Relaxed point defects in La2Sn2O7 (Fd-3m)

Each is one defect in a periodic cell, named by the atoms that it adds and removes. Nearby atoms may have rearranged, and its site needn't be the most stable one. Unless it was free, the lattice is the bulk crystal's, which may come from another functional.

One O vacancy (La16O55Sn16), relaxed in r2SCAN+rVV10:
87
Lattice="0 10.6997 0 -10.6997 0 0 -10.6997 10.6997 10.6997" pbc="T T T"
La -2.678 2.673 0.002
La -10.675 5.329 0.006
Sn -5.363 5.33 0.015
Sn -8.035 2.542 0.132
O -1.367 9.367 0.845
O -6.654 3.946 0.927
O -11.554 1.337 1.337
O -4.058 1.337 1.337
O -4 4.513 1.349
O -9.353 6.687 1.337
O -6.222 6.687 1.337
O -1.795 6.687 1.337
O -4 8.861 1.326
O -9.401 9.798 1.306
O -9.401 3.577 1.369
O -6.654 9.428 1.748
O -12.067 4.008 1.83
Sn -8.035 10.832 2.542
Sn -10.727 2.693 2.693
La -5.239 2.75 2.75
La -8.028 5.344 2.676
Sn -13.366 5.379 2.683
La -10.675 8.046 2.669
Sn -5.363 8.045 2.66
La -2.678 10.702 2.673
O -4.02 6.704 3.526
O -9.401 12.068 3.577
O -6.654 11.626 3.946
O -14.229 4.029 4.029
O -9.851 4.03 4.03
O -6.68 4.029 4.029
O -12.037 6.217 4.023
O -6.685 7.184 4.003
O -12.037 9.371 4.003
O -8.827 9.421 3.953
O -4.502 9.383 3.991
O -12.067 12.53 4.008
O -9.366 6.71 4.488
O -14.7 12.049 4.513
La -13.37 8.031 5.343
Sn -8.026 8.056 5.318
La -10.675 10.706 5.329
Sn -5.363 10.714 5.33
La -8.028 13.376 5.344
La -16.071 5.373 5.373
Sn -10.693 5.36 5.36
Sn -13.366 13.382 5.379
O -6.685 9.372 6.19
O -12.037 14.723 6.217
O -14.699 6.687 6.687
O -11.555 6.687 6.687
O -7.184 6.687 6.687
O -9.366 8.886 6.665
O -14.719 9.848 6.67
O -16.922 12.037 6.687
O -12.495 12.037 6.687
O -9.353 12.037 6.687
O -14.719 14.226 6.704
O -9.366 15.188 6.71
O -12.037 9.351 7.158
O -17.385 14.703 7.184
La -16.071 8.001 8.001
Sn -10.693 8.014 8.014
La -18.728 10.699 8.03
Sn -13.366 10.692 7.996
Sn -16.062 13.36 8.045
La -10.675 13.369 8.046
La -13.37 16.043 8.031
Sn -18.725 16.018 8.056
O -14.7 12.026 8.861
O -9.366 17.364 8.886
O -17.379 9.346 9.346
O -14.229 9.346 9.346
O -9.851 9.344 9.344
O -12.067 11.544 9.367
O -17.354 12.448 9.428
O -19.527 14.653 9.421
O -15.202 14.691 9.383
O -12.037 14.703 9.371
O -17.385 16.89 9.372
O -12.037 17.858 9.351
O -20.101 12.006 9.798
O -14.719 17.37 9.848
La -15.938 10.625 10.625
Sn -10.727 10.681 10.681
La -18.728 18.73 10.699
Sn -13.366 18.696 10.692
